Relaxed structures: P41212 SiO2(101) on P63mc AlN(11-20)

2 cells of SiO2(101) on 3 of AlN(11-20), with [010] along [0001]; the film is strained by +0.4% and −4.7% in the plane and −1.3% along its normal. The learned potential PET-MAD placed the film on the substrate, for up to three pairs of terminations. DFT then relaxed up to 6 Å on each side of the interface, with the rest of the substrate held and the rest of the film rigid, and the same atoms of each slab alone.

The interface (72 Al, 72 N, 80 O and 40 Si atoms), relaxed in r2SCAN+rVV10:
264
Lattice="4.9718 0 0 0 16.1163 0 0 0 50.4" pbc="T T F"
N 3.107 0.896 6.95
N 3.107 6.269 6.95
N 3.107 11.641 6.95
N 0.623 4.478 6.951
N 0.623 9.85 6.951
N 0.623 15.223 6.951
Al 4.869 0.734 7.121
Al 2.385 4.64 7.118
Al 4.869 6.106 7.121
Al 2.385 10.012 7.118
Al 4.869 11.478 7.121
Al 2.385 15.384 7.118
Al 2.488 1.804 8.433
Al 0.001 3.568 8.432
Al 2.488 7.176 8.433
Al 0.001 8.94 8.432
Al 2.488 12.548 8.433
Al 0.001 14.312 8.432
N 0.591 1.79 8.47
N 3.077 3.582 8.469
N 0.591 7.162 8.47
N 3.077 8.954 8.469
N 0.591 12.534 8.47
N 3.077 14.327 8.469
N 3.063 0.905 10.026
Al 4.963 0.891 10.045
N 0.577 4.468 10.025
Al 2.478 4.482 10.044
N 3.063 6.277 10.026
Al 4.963 6.263 10.045
N 0.577 9.84 10.025
Al 2.478 9.854 10.044
N 3.063 11.649 10.026
Al 4.963 11.635 10.045
N 0.577 15.212 10.025
Al 2.478 15.226 10.044
N 0.582 1.79 11.578
Al 2.478 1.794 11.58
N 3.068 3.582 11.578
Al 4.963 3.579 11.58
N 0.582 7.162 11.578
Al 2.478 7.166 11.58
N 3.068 8.954 11.578
Al 4.963 8.951 11.58
N 0.582 12.534 11.578
Al 2.478 12.538 11.58
N 3.068 14.326 11.578
Al 4.963 14.323 11.58
N 3.066 0.895 13.127
Al 4.963 0.895 13.127
N 0.58 4.477 13.127
Al 2.478 4.477 13.127
N 3.066 6.267 13.127
Al 4.963 6.267 13.127
N 0.58 9.849 13.127
Al 2.478 9.849 13.127
N 3.066 11.64 13.127
Al 4.963 11.64 13.127
N 0.58 15.221 13.127
Al 2.478 15.221 13.127
N 0.58 1.791 14.677
Al 2.478 1.791 14.677
N 3.066 3.581 14.677
Al 4.963 3.581 14.677
N 0.58 7.163 14.677
Al 2.478 7.163 14.677
N 3.066 8.954 14.677
Al 4.963 8.954 14.677
N 0.58 12.535 14.677
Al 2.478 12.535 14.677
N 3.066 14.326 14.677
Al 4.963 14.326 14.677
N 3.066 0.895 16.228
Al 4.963 0.895 16.228
N 0.58 4.477 16.228
Al 2.478 4.477 16.228
N 3.066 6.267 16.228
Al 4.963 6.267 16.228
N 0.58 9.849 16.228
Al 2.478 9.849 16.228
N 3.066 11.64 16.228
Al 4.963 11.64 16.228
N 0.58 15.221 16.228
Al 2.478 15.221 16.228
N 0.58 1.791 17.779
Al 2.478 1.791 17.779
N 3.066 3.581 17.779
Al 4.963 3.581 17.779
N 0.58 7.163 17.779
Al 2.478 7.163 17.779
N 3.066 8.954 17.779
Al 4.963 8.954 17.779
N 0.58 12.535 17.779
Al 2.478 12.535 17.779
N 3.066 14.326 17.779
Al 4.963 14.326 17.779
N 3.041 0.884 19.324
N 0.583 4.481 19.331
Al 2.476 4.478 19.309
Al 0.016 6.267 19.343
N 3.092 6.263 19.312
N 0.602 9.848 19.312
Al 2.493 9.857 19.315
N 3.071 11.646 19.336
Al 4.968 11.639 19.324
Al 2.462 15.209 19.348
Al 4.939 0.898 19.351
N 0.558 15.219 19.359
N 3.05 3.567 20.812
Al 2.553 7.17 20.84
N 3.128 8.954 20.824
N 0.523 1.796 20.93
Al 2.427 1.79 20.861
Al 4.934 3.584 20.872
N 0.651 7.155 20.936
Al 0.047 8.959 20.869
N 0.575 12.532 20.853
Al 2.468 12.522 20.896
N 3.028 14.319 20.935
Al 4.936 14.322 20.921
N 2.951 0.872 22.385
Al 2.495 4.389 22.407
N 0.613 4.481 22.434
N 3.185 6.163 22.362
N 0.698 9.832 22.385
Al 2.577 9.84 22.423
Al 0.045 11.62 22.442
Al 4.834 0.941 22.517
Al 0.096 6.235 22.483
N 3.117 11.646 22.48
Al 2.384 15.24 22.462
N 0.492 15.291 22.51
Al 2.626 7.242 23.674
N 3.294 8.821 23.747
N 3.069 3.408 23.776
N 0.641 12.676 23.768
Al 2.36 1.771 23.928
Al 4.852 3.632 23.907
Al 0.105 8.902 23.904
Al 2.384 12.634 23.888
Al 4.856 14.27 23.944
N 0.48 1.851 24.141
N 2.987 14.391 24.081
N 0.901 7.073 24.229
O 3.403 0.588 25.024
O 0.381 9.863 25.264
Si 4.457 1.861 25.694
O 4.824 3.903 25.707
Si 2.969 15.058 25.799
Si 1.336 6.734 25.98
O 4.622 14.65 26.004
O 2.538 5.57 26.147
O 4.551 12.167 26.061
Si 4.413 10.586 26.329
O 1.967 13.675 26.338
O 2.808 10.385 26.359
O 3.083 2.384 26.542
O 4.897 6.349 26.603
Si 4.031 4.986 26.688
O 0.536 1.43 26.841
O 1.863 8.011 26.831
Si 0.417 13.358 26.758
O 2.523 15.925 27.163
Si 2.078 1.371 27.337
Si 1.776 9.563 27.326
O 0.259 10.099 27.647
O 4.33 4.514 28.225
O 0.095 12.938 28.287
O 2.145 1.921 28.845
O 2.41 9.889 28.777
Si 4.491 5.114 29.747
O 4.92 6.669 29.714
O 4.809 14.805 29.736
Si 4.54 13.235 29.791
Si 2.622 1.482 30.311
O 2.978 4.978 30.252
Si 2.622 9.54 30.311
O 2.978 13.036 30.252
O 4.173 1.052 30.364
O 4.173 9.11 30.364
O 1.687 0.242 30.741
O 1.687 8.301 30.741
Si 0.136 7.871 30.796
Si 0.136 15.929 30.796
O 0.492 4.374 30.855
O 0.492 12.432 30.855
Si 2.029 4.221 31.314
Si 2.029 12.279 31.314
O 2.407 2.66 31.381
O 2.407 10.719 31.381
O 4.727 7.31 32.266
O 4.727 15.368 32.266
O 2.238 4.806 32.803
O 2.238 12.865 32.803
O 4.891 1.398 33.688
O 4.891 9.457 33.688
Si 4.515 7.896 33.755
Si 4.515 15.954 33.755
O 2.978 7.742 34.213
O 2.978 15.8 34.213
O 4.173 3.816 34.326
Si 2.622 4.246 34.273
O 4.173 11.874 34.326
Si 2.622 12.304 34.273
O 1.687 3.007 34.703
O 1.687 11.065 34.703
Si 0.136 2.577 34.758
O 0.492 7.138 34.817
Si 0.136 10.635 34.758
O 0.492 15.196 34.817
O 2.407 5.425 35.342
Si 2.029 6.985 35.276
O 2.407 13.483 35.342
Si 2.029 15.044 35.276
O 4.727 2.016 36.228
O 4.727 10.074 36.228
O 2.238 7.571 36.765
O 2.238 15.629 36.765
O 4.891 4.163 37.649
O 4.891 12.221 37.649
Si 4.515 2.602 37.717
Si 4.515 10.66 37.717
O 2.978 2.448 38.175
Si 2.622 7.01 38.234
O 2.978 10.506 38.175
Si 2.622 15.068 38.234
O 4.173 6.581 38.288
O 4.173 14.639 38.288
Si 0.136 5.341 38.719
O 1.687 5.771 38.665
Si 0.136 13.399 38.719
O 1.687 13.829 38.665
O 0.492 1.844 38.778
O 0.492 9.902 38.778
O 2.375 0.122 39.302
Si 2.048 1.698 39.286
O 2.375 8.18 39.302
Si 2.048 9.757 39.286
O 4.449 4.747 40.05
O 4.449 12.805 40.05
O 2.39 2.196 40.819
O 2.39 10.254 40.819
Si 3.807 5.285 41.427
Si 3.807 13.343 41.427
O 4.208 6.869 41.533
O 4.208 14.927 41.533
O 2.207 5.19 41.617
O 2.207 13.248 41.617
Si 2.313 1.784 42.423
Si 2.313 9.843 42.423
O 1.112 0.711 42.518
O 4.614 4.325 42.472
O 1.112 8.769 42.518
O 4.614 12.383 42.472
Si 4.865 7.757 42.722
Si 4.865 15.815 42.722
Si 1.176 4.775 42.816
Si 1.176 12.833 42.816
O 3.617 0.847 42.989
O 3.617 8.905 42.989
O 1.877 3.24 43.198
O 1.877 11.298 43.198
O 0.772 6.347 43.461
O 0.772 14.405 43.461

The strained slab of P41212 SiO2(101) alone (80 O and 40 Si atoms), relaxed in r2SCAN+rVV10:
120
Lattice="4.9718 0 0 0 16.1163 0 0 0 32" pbc="T T F"
O 4.778 9.454 6.737
O 3.156 0.475 7.502
O 4.686 12.115 7.693
O 4.18 3.387 7.756
Si 4.367 10.466 7.82
O 0.385 5.84 8.082
O 1.309 14.219 8.07
Si 3.52 1.915 8.231
O 2.761 10.453 8.288
Si 2.493 15.29 8.411
Si 1.697 6.601 8.508
O 2.01 2.442 8.574
O 2.885 5.583 8.565
Si 4.278 4.736 8.654
Si 0.011 13.35 8.657
O 3.787 14.446 8.757
O 1.872 8.026 9.052
Si 1.76 9.737 9.277
O 0.218 10.104 9.252
O 4.597 1.557 9.429
O 1.819 0.023 9.638
Si 1.227 1.526 9.672
O 4.635 4.499 10.219
O 0.048 12.783 10.212
O 2.273 9.983 10.79
O 1.869 2.158 11.009
Si 4.517 5.119 11.744
O 4.921 6.678 11.658
Si 4.549 13.2 11.707
O 4.844 14.784 11.702
O 2.983 4.983 12.216
O 2.983 13.041 12.216
O 4.179 1.057 12.328
Si 2.628 1.486 12.275
O 4.179 9.115 12.328
Si 2.628 9.544 12.275
O 1.692 0.247 12.706
O 1.692 8.306 12.706
O 0.497 4.378 12.819
Si 0.142 7.876 12.76
O 0.497 12.437 12.819
Si 0.142 15.934 12.76
O 2.412 2.665 13.345
Si 2.034 4.226 13.278
O 2.412 10.724 13.345
Si 2.034 12.284 13.278
O 4.733 7.314 14.23
O 4.733 15.373 14.23
O 2.243 4.811 14.768
O 2.243 12.869 14.768
O 4.896 1.403 15.652
Si 4.52 7.9 15.719
O 4.896 9.461 15.652
Si 4.52 15.959 15.719
Si 2.628 4.251 16.237
O 2.983 7.747 16.177
Si 2.628 12.309 16.237
O 2.983 15.805 16.177
O 4.179 3.821 16.29
O 4.179 11.879 16.29
Si 0.142 2.582 16.722
O 1.692 3.012 16.667
Si 0.142 10.64 16.722
O 1.692 11.07 16.667
O 0.497 7.143 16.781
O 0.497 15.201 16.781
Si 2.034 6.99 17.24
Si 2.034 15.048 17.24
O 2.412 5.43 17.306
O 2.412 13.488 17.306
O 4.733 2.021 18.192
O 4.733 10.079 18.192
O 2.243 7.575 18.729
O 2.243 15.634 18.729
O 4.896 4.168 19.613
O 4.896 12.226 19.613
Si 4.52 2.607 19.681
Si 4.52 10.665 19.681
O 2.983 2.453 20.139
O 2.983 10.511 20.139
Si 2.628 7.015 20.198
Si 2.628 15.073 20.198
O 4.179 6.585 20.252
O 4.179 14.644 20.252
O 1.692 5.776 20.629
O 1.692 13.834 20.629
O 0.497 1.849 20.742
Si 0.142 5.346 20.683
O 0.497 9.907 20.742
Si 0.142 13.404 20.683
Si 2.053 1.703 21.25
Si 2.053 9.761 21.25
O 2.38 0.127 21.267
O 2.38 8.185 21.267
O 4.454 4.752 22.014
O 4.454 12.81 22.014
O 2.396 2.201 22.783
O 2.396 10.259 22.783
Si 3.812 5.289 23.391
Si 3.812 13.347 23.391
O 4.214 6.874 23.497
O 4.214 14.932 23.497
O 2.213 5.195 23.581
O 2.213 13.253 23.581
Si 2.318 1.789 24.388
O 4.62 4.33 24.436
Si 2.318 9.848 24.388
O 4.62 12.388 24.436
O 1.117 0.716 24.483
O 1.117 8.774 24.483
Si 4.871 7.762 24.686
Si 4.871 15.82 24.686
Si 1.181 4.78 24.78
Si 1.181 12.838 24.78
O 3.622 0.852 24.953
O 3.622 8.91 24.953
O 1.883 3.244 25.162
O 1.883 11.303 25.162
O 0.778 6.352 25.425
O 0.778 14.41 25.425
